Relaxed surfaces of Te23Bi16 (R3m)

Miller indices refer to the conventional cell with roughly a = 8.8 Å, c = 62.4 Å. A slab's termination, or an adsorbate's site, needn't be the most stable one. Unless it was free, the lattice is the bulk crystal's, which may come from another functional.

A (0001) slab (16 Bi and 23 Te atoms), relaxed in r2SCAN+rVV10 with the first 16 atoms held:
39
Lattice="8.7465 0 0 -4.3732 7.5747 0 0 0 32.4449" pbc="T T F"
Bi 0 0 12.961
Bi 4.373 0.021 12.971
Bi 2.204 3.777 12.971
Bi 6.542 3.777 12.971
Te 2.188 1.263 14.697
Te 6.558 1.263 14.697
Te 0 5.05 14.676
Te 4.373 5.048 14.697
Te 0 2.52 17.66
Te 4.373 2.525 17.653
Te -2.191 6.315 17.66
Te 2.191 6.315 17.66
Bi 0 0 19.394
Bi 4.373 0.003 19.38
Bi 2.189 3.786 19.38
Bi 6.557 3.786 19.38
Te 4.373 0.028 7.214
Te 2.211 3.773 7.214
Te 6.535 3.773 7.214
Bi 0 5.05 8.813
Bi 2.084 1.203 8.9
Bi 6.663 1.203 8.9
Bi 4.373 5.169 8.9
Te 4.373 2.525 10.8
Te 0 2.524 10.943
Te -2.187 6.313 10.943
Te 2.187 6.313 10.943
Te 2.191 1.265 21.43
Te 6.556 1.265 21.43
Te 0 5.05 21.424
Te 4.373 5.045 21.43
Bi 0 2.524 23.479
Bi 4.373 2.525 23.492
Bi -2.187 6.313 23.479
Bi 2.187 6.313 23.479
Te 0 0 25.194
Te -2.184 3.789 25.198
Te 2.184 3.789 25.198
Te 0 7.571 25.198

A (01-18) slab (32 Bi and 46 Te atoms), relaxed in r2SCAN+rVV10 with the first 27 atoms held:
78
Lattice="8.7465 0 0 0 29.0369 0 0 0 26.9491" pbc="T T F"
Te 0 13.668 11.493
Te 4.373 13.682 11.508
Te 0 28.238 11.543
Te 4.373 28.242 11.592
Te 2.163 2.162 12.672
Te 6.584 2.162 12.672
Te 2.191 16.692 12.66
Te 6.555 16.692 12.66
Bi 0 4.347 12.808
Bi 4.373 4.208 12.876
Bi 0 18.806 12.949
Bi 4.373 18.814 12.961
Te 2.186 6.6 13.434
Te 6.561 6.6 13.434
Te 2.174 21.165 13.469
Te 6.573 21.165 13.469
Bi 0 8.923 13.927
Bi 4.373 8.945 13.919
Bi 0 23.541 14.023
Bi 4.373 23.504 13.979
Te 2.188 11.049 14.227
Te 6.558 11.049 14.227
Te 2.215 25.642 14.278
Te 6.531 25.642 14.278
Te 0 14.052 15.387
Te 4.373 14.051 15.378
Te 0 28.593 15.363
Te 2.166 7.402 7.287
Te 6.581 7.402 7.287
Bi 0 9.538 7.624
Bi 4.373 9.589 7.836
Te 2.19 11.861 7.99
Te 6.557 11.861 7.99
Bi 4.373 14.472 8.642
Bi 0 14.467 8.664
Te 2.198 16.436 8.879
Te 6.549 16.436 8.879
Te 4.373 4.642 9.933
Bi 1.753 6.459 10.054
Bi 6.993 6.459 10.054
Te 0 19.383 10.077
Te 4.373 19.393 10.088
Te 0 9.055 10.589
Bi 2.185 21.59 10.579
Bi 6.562 21.59 10.579
Te 4.373 9.118 10.714
Te 4.373 23.801 10.824
Te 0 23.804 10.854
Bi 2.237 11.546 11.059
Bi 6.509 11.546 11.059
Bi 2.182 26.309 11.39
Bi 6.564 26.309 11.39
Bi 2.019 1.644 15.549
Bi 6.727 1.644 15.549
Bi 2.188 16.151 15.761
Bi 6.559 16.151 15.761
Te 0 3.699 16.226
Te 4.373 3.895 16.254
Te 0 18.575 16.289
Te 4.373 18.58 16.295
Bi 2.276 6.235 16.43
Bi 6.47 6.235 16.43
Te 0 8.31 16.838
Te 4.373 8.338 16.898
Bi 2.186 21.027 16.968
Bi 6.561 21.027 16.968
Te 0 23.108 17.111
Te 4.373 23.104 17.082
Te 2.189 11.3 18.139
Te 6.558 11.3 18.139
Bi 0 13.255 18.26
Bi 4.373 13.263 18.256
Te 2.186 15.836 18.953
Te 6.561 15.836 18.953
Bi 0 18.038 19.17
Bi 4.373 18.037 19.174
Te 2.187 20.275 19.759
Te 6.56 20.275 19.759

A (01-18) slab (48 Bi and 69 Te atoms), relaxed in r2SCAN+rVV10 with the first 27 atoms held:
117
Lattice="8.7465 0 0 0 29.0369 0 0 0 32.3907" pbc="T T F"
Te 2.188 11.049 14.227
Te 6.558 11.049 14.227
Te 2.215 25.642 14.278
Te 6.531 25.642 14.278
Te 0 14.052 15.387
Te 4.373 14.051 15.378
Te 0 28.593 15.363
Bi 2.313 1.561 15.686
Bi 6.434 1.561 15.686
Bi 2.189 16.169 15.673
Bi 6.557 16.169 15.673
Te 0 3.866 16.06
Te 4.373 3.964 16.156
Te 0 18.508 16.179
Te 4.373 18.514 16.206
Bi 2.169 6.289 16.662
Bi 6.578 6.289 16.662
Bi 2.181 20.863 16.706
Bi 6.565 20.863 16.706
Te 0 8.413 16.95
Te 4.373 8.399 16.935
Te 0 22.973 17.034
Te 4.373 22.969 16.984
Te 2.182 11.423 18.102
Te 6.565 11.423 18.102
Te 2.211 25.93 18.113
Te 6.536 25.93 18.113
Te 2.168 7.285 7.33
Te 6.579 7.285 7.33
Bi 0 9.433 7.736
Bi 4.373 9.47 7.756
Te 2.194 11.762 7.967
Te 6.553 11.762 7.967
Bi 0 14.395 8.633
Bi 4.373 14.379 8.627
Te 2.195 16.347 8.822
Te 6.552 16.347 8.822
Te 4.373 4.621 9.945
Te 0 19.361 9.974
Te 4.373 19.372 9.995
Bi 2.079 6.587 10.222
Bi 6.667 6.587 10.222
Bi 2.189 21.565 10.507
Bi 6.558 21.565 10.507
Te 4.373 8.963 10.644
Te 0 9.068 10.665
Te 4.373 23.823 10.724
Te 0 23.836 10.788
Bi 2.204 11.475 11.028
Bi 6.543 11.475 11.028
Bi 2.207 26.43 11.414
Bi 6.539 26.43 11.414
Te 0 13.554 11.475
Te 4.373 13.569 11.484
Te 0 28.367 11.542
Te 4.373 28.388 11.723
Te 2.191 16.541 12.644
Te 6.556 16.541 12.644
Te 2.155 2.19 12.73
Te 6.592 2.19 12.73
Bi 0 4.369 12.789
Bi 0 18.645 12.835
Bi 4.373 18.657 12.86
Bi 4.373 4.236 12.957
Te 2.191 6.628 13.444
Te 6.556 6.628 13.444
Te 2.18 21.089 13.391
Te 6.567 21.089 13.391
Bi 4.373 23.524 13.847
Bi 0 23.584 13.867
Bi 0 8.98 14.007
Bi 4.373 8.975 14.02
Bi 4.373 28.199 18.156
Bi 0 13.495 18.306
Bi 4.373 13.495 18.299
Bi 0 27.985 18.452
Te 2.2 15.863 18.944
Te 6.546 15.863 18.944
Te 2.211 1.306 19.033
Te 6.536 1.306 19.033
Bi 0 3.729 19.229
Bi 4.373 3.725 19.433
Bi 0 18.191 19.358
Bi 4.373 18.199 19.386
Te 2.161 5.806 19.684
Te 6.586 5.806 19.684
Te 2.164 20.337 19.659
Te 6.582 20.337 19.659
Te 0 8.782 20.812
Te 4.373 8.767 20.806
Te 4.373 23.227 20.807
Bi 2.364 25.359 20.993
Bi 6.382 25.359 20.993
Bi 2.188 10.866 21.272
Bi 6.558 10.866 21.272
Te 0 27.652 21.645
Te 0 13.295 21.687
Te 4.373 13.298 21.686
Te 4.373 27.354 21.752
Bi 2.105 0.997 22.042
Bi 6.641 0.997 22.042
Bi 2.187 15.745 22.222
Bi 6.56 15.745 22.222
Te 0 3.048 22.385
Te 4.373 3.085 22.376
Te 0 17.833 22.427
Te 4.373 17.832 22.446
Te 2.181 6.004 23.552
Te 6.565 6.004 23.552
Bi 0 7.981 23.679
Bi 4.373 7.965 23.673
Te 2.189 10.544 24.352
Te 6.557 10.544 24.352
Bi 0 12.836 24.581
Bi 4.373 12.843 24.58
Te 2.185 15.001 25.105
Te 6.562 15.001 25.105

A (01-12) slab (32 Bi and 46 Te atoms), relaxed in r2SCAN+rVV10 with the first 31 atoms held:
78
Lattice="8.7465 0 0 0 21.4625 0 0 0 28.6604" pbc="T T F"
Bi 2.169 11.189 11.743
Bi 6.578 11.189 11.743
Bi 2.192 0.527 11.752
Bi 6.554 0.527 11.752
Te 0 8.795 12.452
Te 4.373 8.928 12.485
Te 0 19.712 12.512
Te 4.373 19.693 12.492
Bi 2.184 17.42 13.242
Bi 6.562 17.42 13.242
Bi 2.313 6.618 13.299
Bi 6.434 6.618 13.299
Te 0 4.727 14.036
Te 0 15.445 14.061
Te 4.373 15.451 14.068
Te 2.215 1.633 14.598
Te 6.531 1.633 14.598
Te 2.185 12.275 14.592
Te 6.561 12.275 14.592
Bi 0 10.305 15.394
Bi 4.373 10.29 15.411
Bi 4.373 21.101 15.424
Bi 0 21.155 15.444
Te 2.187 8.038 16.164
Te 6.559 8.038 16.164
Te 2.174 18.826 16.171
Te 6.573 18.826 16.171
Bi 4.373 5.779 16.767
Bi 0 5.693 16.896
Bi 0 16.53 16.919
Bi 4.373 16.543 16.925
Te 2.19 3.601 7.335
Te 6.557 3.601 7.335
Te 2.18 14.238 7.334
Te 6.567 14.238 7.334
Bi 0 1.809 8.16
Bi 4.373 1.875 8.234
Bi 0 12.435 8.162
Bi 4.373 12.474 8.155
Te 2.18 9.898 8.841
Te 6.566 9.898 8.841
Te 2.19 20.701 8.83
Te 6.557 20.701 8.83
Bi 0 7.847 9.637
Bi 4.373 7.707 9.654
Bi 4.373 18.631 9.736
Bi 0 18.676 9.732
Te 2.217 5.697 10.493
Te 6.529 5.697 10.493
Te 2.18 16.484 10.453
Te 6.567 16.484 10.453
Te 0 2.536 11.043
Te 0 13.219 11.037
Te 4.373 13.194 11.043
Te 4.373 2.577 11.153
Te 2.246 3.756 17.624
Te 6.501 3.756 17.624
Te 2.194 14.523 17.665
Te 6.553 14.523 17.665
Te 4.373 0.533 18.223
Te 0 0.541 18.275
Te 4.373 11.211 18.283
Te 0 11.276 18.268
Bi 2.104 9.262 18.993
Bi 6.642 9.262 18.993
Bi 2.19 19.834 18.957
Bi 6.556 19.834 18.957
Te 0 7.032 19.916
Te 0 17.819 19.879
Te 4.373 17.818 19.885
Te 4.373 6.883 20.095
Bi 2.364 4.74 20.409
Bi 6.383 4.74 20.409
Bi 2.186 15.261 20.555
Bi 6.56 15.261 20.555
Te 4.373 2.83 21.37
Te 0 13.491 21.416
Te 4.373 13.503 21.419

A (1 1 -2 12) slab (64 Bi and 92 Te atoms), relaxed in r2SCAN+rVV10 with the first 54 atoms held:
156
Lattice="15.1493 0 0 5.0498 27.2239 0 0 0 27.7102" pbc="T T F"
Bi 8.764 2.268 11.572
Bi 3.786 15.843 11.703
Bi 11.361 15.84 11.707
Bi 1.19 2.106 11.766
Te 8.838 9.444 12.045
Te 16.413 9.442 12.047
Te 11.378 23.104 12.125
Te 18.953 23.141 12.081
Te 2.52 13.119 12.275
Te 10.1 13.113 12.271
Te 12.652 26.73 12.275
Bi 7.575 6.707 12.606
Bi 15.17 6.715 12.613
Bi 10.106 20.381 12.658
Bi 17.674 20.425 12.695
Te 6.313 3.761 12.988
Te 13.887 3.76 12.989
Te 8.845 17.408 13.036
Te 16.419 17.425 13.016
Bi 5.05 0.741 13.31
Bi 12.77 0.782 13.344
Bi 7.577 14.437 13.38
Bi 15.149 14.447 13.389
Te 5.048 8.038 13.722
Te 12.624 8.022 13.708
Te 7.575 21.689 13.754
Te 15.116 21.717 13.778
Te 13.89 11.717 13.947
Te 16.398 25.341 13.932
Te 6.315 11.711 13.954
Te 8.823 25.31 13.969
Bi 3.777 5.322 14.274
Bi 11.352 5.299 14.302
Bi 6.309 18.972 14.337
Bi 13.884 18.979 14.329
Te 10.1 2.251 14.576
Te 2.524 2.356 14.664
Te 5.05 15.994 14.686
Te 12.609 16.012 14.701
Bi 6.239 26.682 14.923
Bi 3.786 13.03 15.058
Bi 11.361 13.033 15.054
Bi 13.814 26.52 15.117
Te 1.263 6.634 15.396
Te 8.838 6.632 15.398
Te 11.378 20.331 15.432
Te 3.804 20.294 15.476
Te 2.525 10.303 15.621
Te 10.094 10.309 15.626
Te 5.077 23.92 15.626
Bi 7.595 3.905 15.963
Bi 15.149 3.897 15.957
Bi 10.1 17.615 16.045
Bi 17.68 17.571 16.009
Te 3.859 3.628 7.281
Te 6.392 17.296 7.299
Te 13.961 17.3 7.288
Te 11.102 3.25 7.416
Bi 11.231 10.972 7.849
Te 2.67 8.266 7.907
Te 10.21 8.266 7.921
Bi 3.656 11.015 7.877
Te 5.174 21.941 7.934
Bi 13.749 24.633 7.906
Bi 6.188 24.669 7.941
Te 12.696 21.923 7.973
Bi 1.471 4.882 8.39
Bi 4.054 18.555 8.445
Bi 11.615 18.551 8.452
Te 8.823 12.286 8.673
Te 16.365 12.261 8.683
Te 11.355 25.959 8.694
Bi 8.731 4.175 8.812
Te 18.938 25.944 8.831
Te 15.256 2.269 8.891
Te 10.197 15.952 8.865
Te 17.779 15.96 8.857
Bi 15.305 9.538 9.333
Bi 7.727 9.593 9.333
Bi 17.839 23.238 9.379
Bi 10.241 23.272 9.434
Te 6.374 6.632 9.627
Te 13.949 6.588 9.625
Te 8.886 20.317 9.65
Te 16.467 20.288 9.725
Bi 12.681 3.558 9.855
Bi 5.041 3.735 9.949
Bi 7.69 17.332 9.917
Bi 15.259 17.317 9.899
Te 5.07 10.915 10.458
Te 12.654 10.873 10.45
Te 15.167 24.531 10.498
Te 7.55 24.567 10.548
Te 3.793 0.965 10.622
Te 6.387 14.59 10.646
Te 11.441 0.906 10.711
Te 13.952 14.578 10.658
Bi 3.933 8.116 10.812
Bi 11.468 8.123 10.802
Bi 6.439 21.777 10.873
Bi 13.999 21.772 10.886
Te 2.589 5.14 11.098
Te 10.113 5.181 11.163
Te 5.054 18.828 11.188
Te 12.638 18.815 11.187
Te 6.305 0.973 16.491
Te 8.84 14.617 16.539
Te 13.893 0.972 16.56
Te 16.397 14.596 16.55
Bi 17.539 25.239 16.705
Bi 15.026 11.638 16.831
Bi 7.455 11.65 16.835
Bi 9.954 25.217 16.846
Te 4.995 5.198 17.005
Te 12.54 5.158 17.028
Te 15.1 18.831 17.068
Te 7.476 18.851 17.081
Te 16.388 22.517 17.06
Te 6.316 8.872 17.189
Te 13.88 8.86 17.205
Te 8.817 22.491 17.22
Bi 11.211 2.479 17.696
Te 7.454 26.682 17.716
Bi 3.68 2.472 17.751
Bi 6.207 16.095 17.805
Bi 13.781 16.109 17.812
Bi 13.608 23.996 17.85
Te 5.003 13.12 18.045
Te 12.586 13.122 18.038
Te 15.122 26.688 18.029
Bi 3.652 10.183 18.321
Bi 11.219 10.19 18.331
Bi 5.761 23.544 18.407
Te 1.161 3.827 18.82
Te 8.722 3.825 18.817
Te 3.699 17.469 18.848
Te 12.791 21.226 18.805
Te 11.279 17.501 18.869
Te 2.568 7.47 18.982
Te 10.136 7.484 18.998
Bi 7.326 1.201 19.224
Bi 14.839 1.287 19.323
Bi 9.861 14.895 19.273
Bi 17.413 14.873 19.284
Bi 18.178 22.276 19.353
Bi 10.361 22.352 19.71
Te 11.341 25.132 19.652
Bi 7.716 8.775 19.79
Bi 15.301 8.764 19.791
Te 8.733 11.498 19.764
Te 16.315 11.49 19.761
Te 18.754 25.054 19.815
Te 4.928 2.36 20.385
Te 12.491 2.499 20.386
Te 7.502 16.117 20.425
Te 15.071 16.114 20.435

A (01-12) slab (32 Bi and 46 Te atoms), relaxed in r2SCAN+rVV10 with the first 32 atoms held:
78
Lattice="8.7465 0 0 0 21.4625 0 0 0 28.6725" pbc="T T F"
Bi 0 8.508 11.734
Bi 4.373 8.523 11.717
Bi 0 19.319 11.747
Bi 4.373 19.373 11.767
Te 2.186 6.255 12.487
Te 6.561 6.255 12.487
Te 2.2 17.044 12.494
Te 6.547 17.044 12.494
Bi 0 3.996 13.09
Bi 4.373 3.911 13.219
Bi 4.373 14.748 13.242
Bi 0 14.761 13.248
Te 2.163 2.044 14.081
Te 6.584 2.044 14.081
Te 2.182 12.779 14.065
Te 6.565 12.779 14.065
Te 0 9.601 14.598
Te 4.373 9.581 14.592
Te 0 20.382 14.609
Te 4.373 20.411 14.65
Bi 2.169 7.624 15.428
Bi 6.578 7.624 15.428
Bi 2.192 18.425 15.437
Bi 6.554 18.425 15.437
Te 0 5.231 16.137
Te 4.373 5.364 16.17
Te 0 16.148 16.197
Te 4.373 16.129 16.177
Bi 2.184 13.856 16.927
Bi 6.562 13.856 16.927
Bi 2.313 3.054 16.984
Bi 6.434 3.054 16.984
Te 0 11.474 7.233
Te 4.373 11.474 7.226
Te 4.373 0.942 7.284
Te 0 1.156 7.624
Bi 2.176 9.732 8.096
Bi 6.571 9.732 8.096
Bi 2.156 20.691 8.167
Bi 6.591 20.691 8.167
Te 4.373 6.898 8.733
Te 0 7.175 8.795
Te 0 18.049 8.782
Te 4.373 18.094 8.837
Bi 2.191 16.032 9.723
Bi 6.555 16.032 9.723
Bi 2.158 5.13 9.801
Bi 6.588 5.13 9.801
Te 4.373 2.985 10.438
Te 4.373 13.848 10.443
Te 0 13.857 10.452
Te 2.188 10.513 10.964
Te 6.559 10.513 10.964
Te 2.176 21.361 11.053
Te 6.571 21.361 11.053
Te 0 1.143 17.602
Te 0 11.839 17.639
Te 4.373 11.832 17.63
Te 2.169 8.54 18.204
Te 6.577 8.54 18.204
Te 2.199 19.369 18.214
Te 6.547 19.369 18.214
Bi 0 6.417 18.916
Bi 4.373 17.194 18.929
Bi 4.373 6.354 18.965
Bi 0 17.19 18.951
Te 2.221 4.356 19.883
Te 6.526 4.356 19.883
Te 2.182 15.148 19.86
Te 6.564 15.148 19.86
Bi 4.373 1.84 19.976
Bi 0 1.785 20.468
Bi 4.373 12.543 20.521
Bi 0 12.556 20.522
Te 2.314 0.095 21.147
Te 6.432 0.095 21.147
Te 2.188 10.767 21.344
Te 6.558 10.767 21.344

A (01-18) slab (32 Bi and 46 Te atoms), relaxed in r2SCAN+rVV10 with the first 27 atoms held:
78
Lattice="8.7465 0 0 0 29.0369 0 0 0 26.9153" pbc="T T F"
Te 2.188 19.009 11.521
Te 6.558 19.009 11.521
Te 2.215 4.565 11.571
Te 6.531 4.565 11.571
Te 0 7.517 12.656
Te 0 22.012 12.68
Te 4.373 22.011 12.672
Bi 2.313 9.521 12.98
Bi 6.434 9.521 12.98
Bi 2.189 24.129 12.967
Bi 6.557 24.129 12.967
Te 0 11.827 13.354
Te 4.373 11.924 13.45
Te 0 26.468 13.473
Te 4.373 26.474 13.5
Bi 2.169 14.249 13.956
Bi 6.578 14.249 13.956
Bi 2.181 28.823 14
Bi 6.565 28.823 14
Te 0 16.373 14.244
Te 4.373 16.359 14.228
Te 0 1.896 14.328
Te 4.373 1.892 14.278
Te 2.211 4.853 15.407
Te 6.536 4.853 15.407
Te 2.182 19.383 15.395
Te 6.565 19.383 15.395
Te 0 27.357 7.198
Te 4.373 27.361 7.217
Bi 2.186 0.553 7.801
Bi 6.56 0.553 7.801
Te 4.373 2.76 8.004
Te 0 2.766 8.067
Bi 2.202 5.369 8.719
Bi 6.544 5.369 8.719
Te 0 7.306 8.914
Te 4.373 7.309 9.084
Te 2.189 24.522 9.877
Te 6.557 24.522 9.877
Bi 0 26.596 9.988
Bi 4.373 26.605 10.009
Te 2.222 10.134 10.094
Te 6.524 10.134 10.094
Bi 4.373 12.239 10.32
Bi 0 12.384 10.479
Te 2.179 0.016 10.674
Te 6.567 0.016 10.674
Te 2.185 14.529 10.885
Te 6.561 14.529 10.885
Bi 4.373 2.436 11.17
Bi 0 2.499 11.204
Bi 0 17.065 11.352
Bi 4.373 17.097 11.351
Bi 4.373 7.174 15.412
Bi 0 21.302 15.568
Bi 4.373 21.303 15.56
Bi 0 6.908 15.727
Te 2.195 23.837 16.142
Te 6.551 23.837 16.142
Te 2.211 9.272 16.312
Te 6.536 9.272 16.312
Bi 0 26.045 16.363
Bi 4.373 26.021 16.383
Bi 4.373 11.687 16.718
Bi 0 11.794 16.809
Te 2.164 28.257 16.869
Te 6.583 28.257 16.869
Te 2.179 13.768 17.143
Te 6.568 13.768 17.143
Te 4.373 2.146 18.038
Bi 2.374 4.275 18.268
Bi 6.373 4.275 18.268
Te 0 6.534 18.952
Te 4.373 6.264 19.124
Bi 2.147 8.87 19.303
Bi 6.6 8.87 19.303
Te 4.373 10.93 19.665
Te 0 10.958 19.708

A (12-32) slab (64 Bi and 92 Te atoms), relaxed in r2SCAN+rVV10 with the first 63 atoms held:
156
Lattice="23.141 0 0 -9.9176 20.9471 0 0 0 25.6802" pbc="T T F"
Te 0.826 9.539 10.69
Te 12.397 9.539 10.691
Te -4.147 20.071 10.693
Te 7.443 20.069 10.709
Bi 3.306 7.398 10.973
Bi -1.653 17.993 10.985
Bi 9.916 17.98 10.985
Bi 14.781 7.441 11.088
Te 5.812 5.749 11.307
Te 17.347 5.752 11.276
Te 0.821 16.224 11.301
Te 12.399 16.223 11.307
Te 8.265 2.806 11.512
Te 19.857 2.845 11.49
Te 3.306 13.208 11.505
Te 14.877 13.229 11.506
Bi 10.75 1.063 11.832
Bi 22.312 1.063 11.825
Bi 5.805 11.466 11.829
Bi 17.349 11.468 11.805
Te 8.265 9.273 12.103
Te -3.305 9.409 12.115
Te -8.255 19.941 12.11
Te 3.306 19.917 12.119
Bi -0.874 7.333 12.266
Bi 10.887 7.318 12.431
Bi -5.786 17.85 12.406
Bi 5.788 17.849 12.409
Te 1.635 5.617 12.748
Te -3.302 16.094 12.723
Te 8.265 16.086 12.727
Te 15.67 2.713 12.934
Te -0.826 13.098 12.934
Te 10.742 13.098 12.932
Te 4.143 2.71 12.971
Bi 13.223 11.326 13.249
Bi 6.608 0.932 13.261
Bi 18.182 0.99 13.262
Bi 1.639 11.335 13.266
Te 4.133 9.279 13.542
Te 15.702 9.279 13.541
Te 10.729 19.81 13.544
Te -0.822 19.808 13.561
Bi 18.182 7.137 13.824
Bi 1.651 17.719 13.836
Bi 13.223 17.732 13.836
Bi 6.516 7.18 13.939
Te 9.082 5.491 14.127
Te -2.452 5.488 14.158
Te -7.443 15.963 14.152
Te 4.134 15.962 14.158
Te 11.592 2.584 14.341
Te 0 2.545 14.363
Te -4.959 12.947 14.356
Te 6.613 12.968 14.357
Bi 2.485 0.802 14.683
Bi 14.048 0.802 14.676
Bi -2.459 11.205 14.68
Bi 9.084 11.207 14.656
Te 0 9.012 14.954
Te 11.571 9.148 14.966
Te -4.959 19.656 14.97
Te 6.621 19.68 14.961
Te 8.996 3.241 7.175
Te 15.662 13.528 7.152
Te 4.042 13.734 7.256
Te 20.695 3.608 7.514
Bi 11.36 1.585 7.747
Bi -5.12 11.889 7.704
Bi 6.406 11.913 7.744
Bi -0.196 1.647 7.777
Te -2.388 9.774 7.837
Te 9.06 9.937 7.787
Te 4.147 20.411 7.817
Te -7.45 20.475 7.83
Bi 11.668 7.736 8.26
Bi 6.731 18.332 8.418
Bi -4.844 18.382 8.386
Te 4.887 3.238 8.543
Te 2.286 6.22 8.494
Te 9.186 16.725 8.463
Te -2.387 16.771 8.459
Te 16.453 3.236 8.57
Te 14.081 6.138 8.588
Te -0.092 13.623 8.554
Te 11.511 13.597 8.567
Bi 7.321 1.666 8.901
Bi 18.943 1.768 8.886
Bi 2.368 12.086 8.871
Bi 13.914 12.051 8.927
Bi -0.316 7.399 9.013
Te 0.01 20.336 8.998
Te 11.57 20.397 9.014
Te 16.537 9.712 9.098
Te 4.932 9.815 9.079
Bi 7.568 7.996 9.524
Bi 18.997 8.135 9.607
Bi 2.561 18.589 9.585
Bi 14.138 18.623 9.58
Te 9.955 6.019 9.796
Te -6.617 16.529 9.845
Te 4.966 16.487 9.881
Te -4.17 13.389 10.048
Bi 14.907 1.305 10.149
Te 12.37 3.013 10.133
Te 7.396 13.402 10.097
Bi 3.358 1.367 10.194
Te 0.796 3.035 10.158
Bi -1.606 11.701 10.155
Bi 9.947 11.668 10.178
Bi 13.777 6.945 15.125
Bi 2.724 6.956 15.444
Te 16.447 5.275 15.484
Bi -2.502 17.483 15.506
Bi 9.068 17.466 15.503
Te 0.03 15.777 15.591
Te 11.62 15.777 15.589
Te 7.414 2.325 15.762
Te 2.402 12.629 15.84
Te 18.997 2.254 15.867
Te 14.018 12.702 15.857
Bi 4.914 10.664 16.045
Bi 16.463 10.798 15.988
Bi 9.833 0.22 16.067
Bi 21.404 0.176 16.078
Bi -1.343 6.838 16.525
Te -4.163 8.879 16.641
Te 7.4 8.886 16.602
Te -9.08 19.392 16.625
Te 2.464 19.394 16.632
Bi 9.954 6.59 16.725
Bi -6.499 17.092 16.765
Bi 5.065 17.114 16.754
Te 12.431 5.072 16.933
Te 0.974 5.183 17.007
Te 3.274 2.151 17.143
Te -4.04 15.567 17.112
Te 7.506 15.576 17.113
Bi 5.669 0.463 17.232
Te 14.761 2.004 17.226
Te 9.786 12.461 17.205
Bi 17.216 0.395 17.298
Bi 0.699 10.741 17.323
Te -1.738 12.339 17.256
Bi 5.789 6.585 17.351
Bi 12.27 11.048 17.481
Te 14.752 8.633 17.567
Bi 17.117 6.974 17.768
Te 3.371 8.725 17.829
Te -1.65 19.338 17.842
Bi 1.031 17.234 17.94
Bi 12.621 17.24 17.947
Te 9.92 19.299 17.862
Te 8.118 4.957 18.256
Te 3.383 15.488 18.428
Te 14.973 15.514 18.483
